Relaxed structures: P63/mmc Ru(0001) on Pbam Bi2Al4O9(010)

14 cells of Ru(0001) on 2 of Bi2Al4O9(010), with [5-720] along [101]; the film is strained by +3.1% and −4.1% in the plane and +0.5% along its normal. The learned potential PET-MAD placed the film on the substrate, for up to three pairs of terminations. DFT then relaxed up to 6 Å on each side of the interface, with the rest of the substrate held and the rest of the film rigid, and the same atoms of each slab alone.

The interface (Al40Bi20O90Ru84), relaxed in r2SCAN+rVV10:
234
Lattice="5.6766 7.6954 0 -5.6766 7.6954 0 0 0 48" pbc="T T F"
Bi -0.104 1.95 6.847
Bi -0.104 9.645 6.847
O 1.671 2.85 7.093
O 1.671 10.545 7.093
O -1.239 3.17 8.021
O -1.239 10.865 8.021
Al -2.858 10.312 8.378
Al 2.818 10.312 8.378
O 0.07 0.734 8.604
O 0.07 8.429 8.604
O -2.789 8.524 8.667
O 2.887 8.524 8.667
Al -4.187 7.62 9.533
Al -1.412 7.638 9.541
Al 1.49 7.62 9.533
Al 4.265 7.638 9.541
O 2.351 3.442 9.849
O 2.351 11.138 9.849
O -2.812 6.432 9.91
O 2.864 6.432 9.91
O 0.027 6.534 9.994
O 0.027 14.229 9.994
Bi 0.128 2.687 10.736
Bi 0.128 10.382 10.736
Al -2.91 4.877 10.75
Al 2.767 4.877 10.75
O -4.23 8.617 11.087
O -1.408 8.629 11.078
O 1.446 8.617 11.087
O 4.269 8.629 11.078
O -1.446 4.781 11.777
O -1.446 12.477 11.777
O 1.386 4.856 11.868
O 1.386 12.552 11.868
Bi -0.062 6.415 12.135
Bi -0.062 14.111 12.135
Al -2.809 8.847 12.162
Al 2.868 8.847 12.162
O -2.846 10.478 12.788
O 2.83 10.478 12.788
O 0 2.746 12.923
O 0 10.442 12.923
Al -1.477 3.848 13.477
Al 1.477 3.848 13.477
O -2.838 7.695 13.477
O 2.838 7.695 13.477
Al -1.477 11.543 13.477
Al 1.477 11.543 13.477
O 0 4.949 14.032
O 0 12.645 14.032
O -2.838 4.905 14.183
O 2.838 4.905 14.183
Bi 0 1.285 14.815
Al -2.838 6.551 14.791
Al 2.838 6.551 14.791
Bi 0 8.98 14.815
O -1.421 2.874 15.147
O 1.421 2.874 15.147
O -1.421 10.569 15.147
O 1.421 10.569 15.147
O -4.256 6.722 15.858
O -1.421 6.722 15.858
O 1.421 6.722 15.858
O 4.256 6.722 15.858
Bi 0 5.132 16.191
Al -2.838 10.398 16.215
Al 2.838 10.398 16.215
Bi 0 12.828 16.191
O -2.838 8.753 16.822
O 2.838 8.753 16.822
O 0 1.102 16.974
O 0 8.797 16.974
O -2.838 3.848 17.528
O 2.838 3.848 17.528
Al -4.199 7.695 17.528
Al -1.477 7.695 17.528
Al 1.477 7.695 17.528
Al 4.199 7.695 17.528
O 0 6.594 18.082
O 0 14.289 18.082
O -2.838 6.638 18.234
O 2.838 6.638 18.234
Al -2.838 4.992 18.841
Al 2.838 4.992 18.841
Bi 0 2.563 18.865
Bi 0 10.259 18.865
O -4.256 8.669 19.198
O -1.421 8.669 19.198
O 1.421 8.669 19.198
O 4.256 8.669 19.198
O -1.421 4.821 19.909
O 1.421 4.821 19.909
O -1.421 12.517 19.909
O 1.421 12.517 19.909
Bi 0 6.411 20.242
Bi 0 14.106 20.242
Al -2.838 8.84 20.266
Al 2.838 8.84 20.266
O -2.838 10.486 20.873
O 2.838 10.486 20.873
O 0 2.746 21.025
O 0 10.442 21.025
Al -1.477 3.848 21.579
Al 1.477 3.848 21.579
O -2.838 7.695 21.579
O 2.838 7.695 21.579
Al -1.477 11.543 21.579
Al 1.477 11.543 21.579
O -0.013 4.941 22.152
O 0 12.637 22.165
O -2.833 4.895 22.268
O 2.838 4.912 22.277
Bi 0.055 1.277 22.914
Al -2.851 6.526 22.868
Al 2.821 6.551 22.881
Bi 0.014 9.04 23.02
O -1.408 2.783 23.156
O 1.433 2.89 23.266
O -1.437 10.621 23.325
O 1.442 10.645 23.343
O -1.426 6.755 23.905
O 1.416 6.798 23.931
O -4.246 6.669 23.996
O 4.215 6.76 23.982
Bi -0.03 5.021 24.322
Al 2.945 10.483 24.324
Bi -0.077 12.745 24.336
Al -2.875 10.528 24.426
O -0.006 1.137 25.069
O -2.867 8.883 25.116
O -0.024 8.828 25.178
O 2.827 8.926 25.157
O -2.178 4.168 25.252
Al -4.256 7.707 25.523
Al -1.485 7.696 25.462
Al 1.446 7.704 25.509
O 2.712 4.141 25.572
Al 4.197 7.738 25.55
O -0.044 6.667 26.175
O -2.843 6.783 26.372
O 2.796 6.842 26.439
O -0.053 14.568 26.373
Al -2.844 4.978 26.63
O 1.171 12.137 26.684
Al 2.744 5.129 27.031
O -1.59 12.443 28.127
Bi 0.274 13.319 28.129
O -2.02 4.769 28.179
O 1.432 5.022 28.24
Bi -0.356 6.131 28.265
Ru -2.628 5.044 30.471
Ru 1.774 5.632 30.484
Ru 1 11.105 30.549
Ru -1.499 12.279 30.483
Ru 0.145 1.302 30.575
Ru -0.226 3.911 30.59
Ru 3.806 7.349 30.575
Ru -3.094 7.928 30.58
Ru 1.39 8.44 30.593
Ru -1.033 9.507 30.582
Ru 3.409 10.063 30.561
Ru -3.449 10.55 30.584
Ru 0.612 13.961 30.607
Ru -0.689 6.912 30.664
Ru 0.667 2.741 32.622
Ru -1.763 3.862 32.595
Ru 2.683 4.414 32.588
Ru 0.268 5.487 32.625
Ru -2.212 6.598 32.638
Ru 2.282 7.122 32.599
Ru -4.612 7.737 32.648
Ru 4.293 8.796 32.623
Ru -2.581 9.348 32.628
Ru 1.868 9.918 32.618
Ru -0.557 11.027 32.586
Ru 1.502 12.602 32.599
Ru -0.969 13.742 32.603
Ru -0.144 8.299 32.677
Ru -0.662 6.767 34.745
Ru -1.475 12.268 34.746
Ru 0.562 13.907 34.737
Ru 0.147 1.283 34.774
Ru -0.258 4.024 34.762
Ru -2.685 5.117 34.761
Ru 1.782 5.668 34.754
Ru 3.801 7.315 34.758
Ru -3.088 7.873 34.774
Ru 1.383 8.415 34.77
Ru -1.068 9.542 34.771
Ru 3.393 10.088 34.756
Ru -3.498 10.64 34.765
Ru 0.955 11.18 34.766
Ru 0.654 2.76 36.908
Ru -1.778 3.859 36.908
Ru 2.682 4.409 36.908
Ru 0.249 5.508 36.908
Ru -2.184 6.607 36.908
Ru 2.276 7.157 36.908
Ru -4.617 7.707 36.908
Ru -0.157 8.257 36.908
Ru 4.304 8.806 36.908
Ru -2.589 9.356 36.908
Ru 1.871 9.905 36.908
Ru -0.562 11.005 36.908
Ru 1.465 12.654 36.908
Ru -0.968 13.753 36.908
Ru 0.143 1.292 39.061
Ru 2.17 2.941 39.061
Ru -0.263 4.041 39.061
Ru -2.695 5.14 39.061
Ru 1.765 5.69 39.061
Ru -0.668 6.789 39.061
Ru 3.792 7.339 39.061
Ru -3.101 7.888 39.061
Ru 1.359 8.438 39.061
Ru -1.073 9.537 39.061
Ru 3.387 10.087 39.061
Ru 0.954 11.187 39.061
Ru -1.479 12.286 39.061
Ru 0.548 13.935 39.061
Ru 0.64 2.771 41.128
Ru -1.793 3.87 41.128
Ru 2.667 4.42 41.128
Ru 0.234 5.519 41.128
Ru -2.198 6.619 41.128
Ru 2.262 7.168 41.128
Ru -4.631 7.718 41.128
Ru -0.171 8.268 41.128
Ru 4.289 8.817 41.128
Ru -2.604 9.367 41.128
Ru 1.856 9.917 41.128
Ru -0.577 11.016 41.128
Ru 1.451 12.665 41.128
Ru -0.982 13.764 41.128

The strained slab of P63/mmc Ru(0001) alone (Ru84), relaxed in r2SCAN+rVV10:
84
Lattice="5.6766 7.6954 0 -5.6766 7.6954 0 0 0 24" pbc="T T F"
Ru 0.158 1.265 6.725
Ru -0.247 4.013 6.725
Ru -2.68 5.113 6.725
Ru 1.78 5.662 6.725
Ru -0.653 6.762 6.725
Ru 3.807 7.311 6.725
Ru -3.086 7.861 6.725
Ru 1.374 8.411 6.725
Ru -1.058 9.51 6.725
Ru 3.402 10.06 6.725
Ru -3.491 10.61 6.725
Ru 0.969 11.159 6.725
Ru -1.464 12.259 6.725
Ru 0.563 13.908 6.725
Ru 0.651 2.743 8.774
Ru -1.782 3.842 8.774
Ru 2.678 4.392 8.774
Ru 0.245 5.491 8.774
Ru -2.188 6.59 8.774
Ru 2.272 7.14 8.774
Ru -4.62 7.69 8.774
Ru -0.16 8.239 8.774
Ru 4.3 8.789 8.774
Ru -2.593 9.339 8.774
Ru 1.867 9.889 8.774
Ru -0.566 10.988 8.774
Ru 1.462 12.637 8.774
Ru -0.971 13.736 8.774
Ru 0.145 1.263 10.912
Ru -0.261 4.011 10.912
Ru -2.694 5.111 10.912
Ru 1.767 5.661 10.912
Ru -0.666 6.76 10.912
Ru 3.794 7.31 10.912
Ru -3.099 7.859 10.912
Ru 1.361 8.409 10.912
Ru -1.072 9.508 10.912
Ru 3.389 10.058 10.912
Ru -3.505 10.608 10.912
Ru 0.956 11.157 10.912
Ru -1.477 12.257 10.912
Ru 0.55 13.906 10.912
Ru 0.651 2.744 13.062
Ru -1.782 3.843 13.062
Ru 2.679 4.393 13.062
Ru 0.246 5.492 13.062
Ru -2.187 6.592 13.062
Ru 2.273 7.141 13.062
Ru -4.62 7.691 13.062
Ru -0.16 8.241 13.062
Ru 4.3 8.79 13.062
Ru -2.593 9.34 13.062
Ru 1.868 9.89 13.062
Ru -0.565 10.989 13.062
Ru 1.462 12.638 13.062
Ru -0.971 13.738 13.062
Ru 0.14 1.277 15.216
Ru -0.266 4.025 15.216
Ru -2.699 5.124 15.216
Ru 1.762 5.674 15.216
Ru -0.671 6.773 15.216
Ru 3.789 7.323 15.216
Ru -3.104 7.873 15.216
Ru 1.356 8.422 15.216
Ru -1.077 9.522 15.216
Ru 3.384 10.071 15.216
Ru -3.509 10.621 15.216
Ru 0.951 11.171 15.216
Ru -1.482 12.27 15.216
Ru 0.545 13.919 15.216
Ru 0.637 2.755 17.282
Ru -1.796 3.855 17.282
Ru 2.664 4.404 17.282
Ru 0.231 5.503 17.282
Ru -2.202 6.603 17.282
Ru 2.259 7.153 17.282
Ru -4.635 7.702 17.282
Ru -0.174 8.252 17.282
Ru 4.286 8.802 17.282
Ru -2.607 9.351 17.282
Ru 1.853 9.901 17.282
Ru -0.58 11 17.282
Ru 1.448 12.649 17.282
Ru -0.985 13.749 17.282
